Relaxed structures from a DFT study of interstitial H near the interface of amorphous HfO2 on amorphous In3GaZn2O8

They can include metastable forms and reference structures, such as a clean host or a free molecule. Learned potentials proposed many of the starting structures, and made any amorphous part.

A periodic cell (Ga20HHf80In60O320Zn40, charge -1), relaxed in HSE06:
521
Lattice="11 11 0 -11 11 0 0 0 26.6804" pbc="T T T"
O -5.758 14.365 0.051
O 4.291 5.874 0.349
In 1.699 9.273 0.262
O 4.34 16.755 0.32
In 1.729 20.226 0.26
O -5.952 10.981 0.482
O 5.016 11.059 0.546
O -7.509 8.272 0.711
O 3.464 8.339 0.728
Ga 0.813 15.062 0.734
Ga 0.839 4.09 0.754
O -0.501 5.402 0.922
In -1.514 12.979 0.931
H -2.519 14.466 0.922
O -0.494 16.39 0.934
In -1.361 1.835 0.953
O 0.418 7.785 1.094
Zn -5.978 12.786 1.128
Zn 5.017 12.914 1.124
O 0.448 18.753 1.085
O -3.961 5.312 1.421
Zn -4.099 7.389 1.403
O -3.995 16.432 1.444
Zn 6.923 7.467 1.479
O -3.617 9.707 1.458
O 7.436 9.675 1.472
O -2.147 7.388 1.562
O -2.107 18.365 1.595
In -1.428 9.458 1.769
In -1.393 20.401 1.797
O 0.594 2.591 1.906
O 0.654 10.229 1.881
In -9.133 11.921 1.941
In 1.805 11.993 1.939
O 0.486 13.604 1.872
O 0.684 21.189 1.888
O 1.924 5.076 1.982
In -6.135 9.502 1.956
In 4.792 9.56 1.978
O 1.941 16.043 1.958
Zn -5.217 15.103 2.078
In 3.645 17.516 2.094
In 3.644 6.57 2.152
Zn 7.194 11.428 2.272
In -2.102 5.287 2.358
Ga 0.718 6.477 2.393
Zn -3.804 11.428 2.365
O -1.802 11.466 2.435
O -7.485 13.118 2.445
O 3.505 13.171 2.432
In -2.145 16.117 2.354
Ga 0.707 17.424 2.38
O 9.227 11.42 2.482
O -4.625 13.264 2.547
O 6.429 13.302 2.509
Zn 5.943 15.152 2.451
O -5.623 7.608 2.745
O -1.83 3.221 2.775
O 5.35 7.681 2.786
O -7.902 10.378 2.908
O 3.045 10.453 2.925
O -1.82 14.221 3.216
Zn 3.042 3.821 3.268
O 2.081 7.396 3.271
Zn 3.005 14.839 3.278
O 2.096 18.329 3.262
O 4.623 5.024 3.358
O 4.601 16.043 3.447
O 5.733 10.741 3.542
O -5.264 10.679 3.566
O -0.512 16.922 3.645
O -0.529 6.029 3.655
In 1.468 9.285 3.691
In 1.518 20.221 3.692
Zn 4.157 11.868 3.841
O -0.797 9.175 3.881
Zn -6.821 11.821 3.852
O -0.743 20.091 3.892
In 0.007 3.333 3.996
Zn 7.758 13.439 3.963
Zn -3.402 13.485 4.041
O -3.122 5.638 4.236
In -0.005 14.478 4.157
O 0.642 1.264 4.305
O 0.65 12.353 4.321
O -3.091 16.637 4.297
In 9.915 11.106 4.52
In -1.101 11.235 4.475
In 5.791 6.535 4.625
In -1.781 18.364 4.634
O 1.849 3.983 4.75
In -5.25 6.583 4.659
In -1.793 7.439 4.65
O 7.267 8.111 4.831
O 1.884 15.026 4.804
O -3.755 8.105 4.877
O 7.984 11.677 4.935
O -3.052 11.677 4.968
In -4.387 9.944 5.348
In 6.592 9.93 5.301
O -7.56 12.304 5.511
O 3.443 12.331 5.516
O -1.197 3.681 5.63
O 3.804 6.89 5.642
O -9.181 9.293 5.748
O 1.81 9.3 5.737
O 7.064 14.101 5.681
O 3.821 17.925 5.686
Ga -2.912 4.663 5.842
O -3.909 14.114 5.805
O -1.132 14.837 5.838
Ga -2.884 15.679 5.931
In 2.593 5.251 6.216
O -6.281 9.717 6.339
O 4.701 9.706 6.304
In -9.499 12.085 6.253
In 1.501 12.129 6.262
In 2.608 16.29 6.265
O -4.693 5.516 6.352
O -4.713 16.528 6.366
O -1.126 7.918 6.543
Ga -7.668 8.483 6.527
Ga 3.319 8.451 6.485
O 10.616 11.003 6.528
O -0.391 11.058 6.512
O -1.123 18.871 6.541
Zn 0.266 9.193 6.948
Ga -6.766 11.412 6.924
Ga 4.232 11.4 6.905
In 7.603 12.417 6.938
Zn -5.498 14.607 6.907
Zn 5.505 14.597 6.879
In -3.385 12.41 7.008
Zn 0.275 20.138 6.968
O -3.582 10.348 7.235
O 7.397 10.358 7.192
O -2.194 5.297 7.448
O -5.455 12.563 7.42
O 5.545 12.57 7.397
O 3.809 4.241 7.504
O 1.01 5.49 7.48
O 3.841 15.267 7.518
O 1.042 16.531 7.547
O -2.3 16.314 7.607
In -0.436 3.955 7.655
In -0.407 15.003 7.78
O 0.825 2.224 7.914
Ga -1.859 7.03 7.933
O -8.29 11.277 7.919
O 2.716 11.28 7.913
O 0.844 13.244 7.951
Ga -1.88 18.054 7.963
O -1.942 2.293 8.063
O -1.931 13.299 8.125
Zn -4.637 6.047 8.171
O 2.806 8.098 8.229
Zn -4.605 17.039 8.188
O 2.829 19.111 8.263
In -0.693 11.582 8.576
In 10.287 11.562 8.567
O -3.465 7.541 8.746
O 7.513 7.587 8.762
O 0.458 9.759 8.847
O -4.695 15.066 8.846
O 6.332 15.075 8.816
O 0.462 20.745 8.857
Zn 1.468 6.715 8.96
Zn 1.478 17.743 9.018
In -3.981 9.651 9.112
In 7.009 9.675 9.088
O -0.598 7.007 9.282
O -0.612 18.02 9.308
Zn -5.596 12.316 9.43
Zn 5.408 12.316 9.407
Zn -8.882 12.918 9.351
Zn 2.136 12.912 9.367
In 4.288 4.462 9.547
In -8.393 9.78 9.532
In 2.602 9.77 9.513
O -6.008 10.381 9.598
O 4.989 10.386 9.58
In 4.307 15.462 9.559
In -2.984 3.339 9.741
O 9.025 10.034 9.734
O -3.731 12.238 9.744
O 7.275 12.228 9.725
O -0.974 4.218 9.782
O -5.73 6.412 9.835
O 5.263 6.413 9.837
O -1.972 10.032 9.751
In -2.992 14.36 9.763
O -0.958 15.229 9.844
O -7.036 13.449 9.892
O 3.982 13.453 9.899
O 2.647 5.653 10.247
Ga -0.507 8.792 10.249
O 2.667 16.652 10.274
Ga -0.512 19.796 10.263
O -0.588 1.185 10.518
O -0.576 12.189 10.536
O 1.315 8.037 10.694
O -8.699 11.436 10.744
O 2.315 11.428 10.743
O 1.314 19.028 10.713
Ga -1.205 5.889 10.768
Ga -1.21 16.908 10.804
In -3.993 7.038 10.986
In 6.996 7.061 10.985
In 3.774 7.171 11.131
In 3.788 18.176 11.144
O 1.636 2.953 11.181
O -2.992 5.253 11.165
O -4.378 9.05 11.168
O 6.632 9.079 11.165
O 1.647 13.952 11.205
O -3 16.27 11.175
O -1.841 7.648 11.322
In -2.479 11.577 11.254
In 8.511 11.565 11.251
O -1.852 18.662 11.345
Ga 5.144 10.123 11.542
In -0.401 3.017 11.575
O -7.447 9.134 11.566
O 3.557 9.132 11.551
Ga -5.854 10.12 11.552
In -0.392 14.016 11.609
O -2.497 2.691 11.761
Zn -10.254 11.376 11.849
Zn 0.757 11.371 11.85
O -2.492 13.7 11.777
In -7.453 12.912 11.922
In 3.558 12.911 11.93
O 4.033 4.06 12.109
In 2.021 4.773 12.099
O -0.203 9.677 12.084
O 4.043 15.055 12.122
In 2.031 15.774 12.12
O -0.203 20.677 12.088
O -0.134 5.219 12.159
O -5.592 11.878 12.23
O 5.417 11.874 12.229
O -0.125 16.236 12.186
O -5.59 6.736 12.551
O 5.401 6.745 12.551
In 1.322 8.316 12.771
In 1.323 19.316 12.786
Zn -2.955 4.199 12.901
Zn -2.963 15.21 12.91
O -2.949 10.687 13.023
O 8.065 10.697 13.035
In -1.88 8.789 13.076
In -1.878 19.793 13.1
O -0.179 1.513 13.156
O 2.587 6.584 13.16
O -0.17 12.502 13.166
O 2.599 17.589 13.181
Ga 4.967 5.09 13.269
Ga 4.976 16.086 13.28
O -8.389 12.001 13.563
O 2.62 12 13.567
O -5.796 9.852 13.674
O 5.205 9.851 13.677
O -4.617 15.089 13.802
O 6.394 15.086 13.804
O 1.23 3.925 13.947
O -0.3 7.482 13.85
O -0.299 18.491 13.869
Zn -5.123 8.046 13.978
Zn 5.87 8.043 13.985
O 1.232 14.928 13.962
O -3.265 7.739 14.098
O 7.73 7.743 14.111
Hf -4.641 11.417 14.209
Hf 6.361 11.41 14.214
Zn -7.627 10.366 14.332
Zn 3.376 10.362 14.331
O -1.804 4.591 14.412
Hf -0.028 5.574 14.366
O -1.806 15.593 14.418
Hf -0.028 16.579 14.381
O 2.235 8.765 14.639
Hf 1.189 2.029 14.684
O -8.766 8.767 14.656
Zn -1.202 11.726 14.71
Zn 9.786 11.734 14.696
Hf 1.198 13.025 14.69
O 4.311 5.298 15.004
O 4.323 16.299 15.014
O -5.793 12.925 15.099
O 5.216 12.924 15.101
Hf 3.128 6.996 15.338
Hf 3.136 17.997 15.346
O 0.5 10.949 15.397
O -10.509 10.952 15.389
O -2.924 11.464 15.383
O 8.076 11.453 15.394
Zn -2.704 6.718 15.572
Zn -2.713 17.713 15.581
O -0.557 2.44 15.662
O -6.103 7.976 15.668
O 4.888 7.974 15.677
O -0.548 13.441 15.659
O 1.485 5.904 15.812
Hf -5.187 14.901 15.776
Hf 5.829 14.894 15.778
O 1.487 16.919 15.824
O -0.987 5.95 16.246
O -5.131 10.767 16.181
O 5.868 10.765 16.188
O -8.538 13.373 16.229
O 2.473 13.376 16.233
O -7.878 10.719 16.287
O 3.13 10.713 16.288
O -0.994 16.951 16.255
Hf -1.739 3.869 16.435
O -4.035 5.446 16.384
O -3.522 13.815 16.381
O 7.49 13.809 16.392
Hf -1.742 14.857 16.435
O -4.066 16.46 16.387
Hf -9.628 9.742 16.674
Hf 1.383 9.729 16.675
Hf -6.655 12.21 16.85
Hf 4.347 12.21 16.851
O -3.355 7.935 17.062
O 7.639 7.944 17.066
O 2.472 7.823 17.241
Hf -5.183 8.934 17.198
Hf 5.809 8.936 17.203
Hf -3.217 11.925 17.311
Hf 7.79 11.921 17.321
O -6.347 14.393 17.344
O 4.669 14.396 17.344
O 2.496 18.837 17.267
O -0.202 8.29 17.38
O -0.201 19.297 17.377
O 0.15 4.116 17.592
Hf 0.658 6.419 17.64
O 0.148 15.122 17.593
O -1.535 10.69 17.659
O 9.474 10.693 17.67
Hf 0.648 17.423 17.651
Hf 2.029 3.318 17.909
Hf 2.029 14.323 17.91
O -1.747 2.084 18.248
O -2.353 4.661 18.215
O -1.741 13.097 18.2
O -2.368 15.666 18.206
Hf -3.909 6.024 18.349
Hf -1.954 8.812 18.341
O -5.054 12.276 18.323
O 5.951 12.274 18.326
Hf -1.957 19.816 18.341
O -5.685 7.391 18.425
O 5.312 7.399 18.44
Hf -3.922 17.027 18.351
O -6.5 9.896 18.518
O 4.5 9.901 18.533
O -3.779 10.025 18.514
O 7.225 10.03 18.524
O -9.708 10.682 18.471
O 1.299 10.668 18.466
O 2.196 5.185 18.71
O -7.635 12.886 18.681
O 3.374 12.893 18.679
O 2.188 16.194 18.707
O 0.903 2.144 19.124
O 0.913 13.133 19.103
Hf -0.506 0.573 19.23
Hf -0.502 11.574 19.202
O -5.034 15.819 19.32
O 5.989 15.812 19.327
Hf -0.933 3.681 19.431
Hf -7.382 8.146 19.377
Hf 3.646 8.156 19.43
Hf 5.249 13.999 19.449
Hf -0.948 14.691 19.42
O -0.294 5.882 19.501
O -2.635 7.187 19.49
Hf -5.758 14.002 19.456
O -0.314 16.893 19.498
O -2.656 18.202 19.495
O 1.506 18.726 19.739
O 1.533 7.729 19.754
O -0.975 9.488 19.99
Hf -5.103 10.694 20.025
Hf 5.902 10.705 20.035
O -0.979 20.499 19.996
Hf -8.493 11.682 20.097
Hf 2.503 11.685 20.088
O 6.829 13.443 20.518
O -4.153 13.478 20.49
Hf 1.549 5.787 20.639
O -1.167 12.944 20.646
Hf 1.528 16.787 20.634
O -1.155 1.948 20.707
O -2.274 4.496 20.727
O 3.643 6.563 20.684
O -8.277 9.714 20.725
O -6.471 12.045 20.725
O 4.521 12.039 20.726
O -2.281 15.52 20.718
O 3.628 17.573 20.653
O 2.726 9.729 20.756
O -5.923 9.029 20.898
O 5.074 9.034 20.912
O 0.496 4.001 21.032
O -10.351 11.194 21.003
O 0.635 11.191 20.982
O 0.488 14.995 21.004
Hf -1.678 6.333 21.133
O 4.294 14.692 21.14
Hf -1.699 17.362 21.139
Hf 0.717 9.082 21.191
O -6.692 14.696 21.174
Hf 0.713 20.08 21.185
O -3.665 10.633 21.36
O 7.322 10.642 21.391
O -8.689 12.936 21.717
O 2.3 12.923 21.71
O 0.127 6.974 21.876
O 0.11 17.994 21.871
Hf -3.496 14.504 21.991
Hf 7.496 14.49 22.004
Hf 0.33 2.156 22.082
O -2.95 7.585 22.078
Hf 0.296 13.136 22.057
O -2.963 18.625 22.097
Hf 4.395 16.492 22.222
Hf 4.393 5.49 22.271
O -4.586 5.203 22.385
O -4.589 16.212 22.403
O 2.262 5.618 22.545
O 2.258 16.649 22.529
Hf -7.095 9.123 22.583
Hf 3.914 9.149 22.616
Hf -2.763 9.499 22.622
Hf 8.223 9.532 22.671
Hf -6.837 13.152 22.666
Hf 4.149 13.152 22.651
O 1.982 8.554 22.82
O -0.748 9.381 22.777
O 1.968 19.559 22.804
O -0.763 20.419 22.797
O -2.134 5.354 23.071
O -6.842 11.025 23.099
O 4.215 11.047 23.126
O -2.135 16.393 23.054
O -4.794 13.319 23.192
O -2.015 13.581 23.167
O -2.104 2.619 23.289
O -6.194 7.359 23.262
O 4.831 7.386 23.28
O 6.197 13.363 23.262
O 4.037 15.055 23.625
O 0.622 0.693 23.727
O 0.598 11.684 23.694
O 0.481 14.269 23.747
O -6.918 15.042 23.69
O 0.43 3.259 23.817
Hf -3.727 6.583 23.795
Hf 1.36 6.867 23.827
Hf -3.746 17.593 23.8
Hf 1.351 17.876 23.828
O -3.701 8.642 24.232
O -2.363 10.891 24.165
O 7.299 8.652 24.268
O 8.627 10.92 24.257
Hf -1.235 15.193 24.472
Hf -1.278 4.226 24.56
Hf -3.429 12.649 24.58
O -7.758 12.824 24.585
O 3.226 12.845 24.56
Hf -0.483 10.265 24.68
Hf 7.536 12.708 24.682
Hf -0.468 21.263 24.693
O -7.256 9.171 24.826
O 3.748 9.225 24.848
O -0.055 5.921 24.915
O -4.885 11.181 24.869
O -0.084 16.932 24.888
O -5.229 5.798 24.997
O 5.757 5.816 25.043
O 2.837 6.32 25.026
O 6.142 11.196 24.957
O 2.809 17.296 25.042
O 0.588 8.521 25.232
Hf -6.884 11.086 25.239
Hf 1.157 12.915 25.241
O -3.046 14.542 25.209
O 0.612 19.529 25.225
Hf 1.187 1.925 25.264
Hf 4.127 11.141 25.279
O -2.951 3.508 25.496
O -2.569 6.243 25.47
O -2.605 17.261 25.498
Hf -6.501 7.373 25.586
Hf 4.503 7.435 25.621
Hf 3.845 15.318 25.596
Hf 3.891 4.404 25.662
Hf -3.721 9.91 26.052
Hf 7.32 9.898 26.073
O -0.365 14.173 26.088
O -0.144 0.599 26.19
O -0.391 3.141 26.21
O -1.715 9.166 26.203
O -0.19 11.61 26.152
O -1.68 20.156 26.216
O 2.179 3.552 26.27
Zn -4.244 4.679 26.306
O 2.178 14.492 26.297
Zn -4.031 15.783 26.3
Hf -0.972 7.134 26.362
O 5.276 14.178 26.388
Hf -0.979 18.103 26.388
O -4.945 8.287 26.533
O -8.62 11.281 26.503
O 2.352 11.316 26.49
O -3.071 11.923 26.494
O 6.057 8.337 26.559
O 7.96 11.97 26.638
